Relaxed crystal structures

Sr3Pd2O5 (Immm), relaxed in r2SCAN+rVV10:
{"group": "Immm", "cell": {"a": 3.475, "b": 4.011, "c": 20.799}, "sites": [["Sr", "2a", 0, 0, 0], ["Sr", "4i", 0, 0, 0.1859], ["Pd", "4i", 0, 0, 0.4013], ["O", "2c", 0.5, 0.5, 0], ["O", "4i", 0, 0, 0.3041], ["O", "4j", 0.5, 0, 0.095]]}

BaSrPdO3 (Fddd), relaxed in r2SCAN+rVV10:
{"group": "Fddd", "origin": 1, "cell": {"a": 7.422, "b": 8.015, "c": 26.023}, "sites": [["Sr", "16g", 0, 0, 0.0735], ["Ba", "16g", 0, 0, 0.4273], ["Pd", "16g", 0, 0, 0.2493], ["O", "16g", 0, 0, 0.1699], ["O", "16g", 0, 0, 0.3279], ["O", "16e", 0.2135, 0, 0]]}
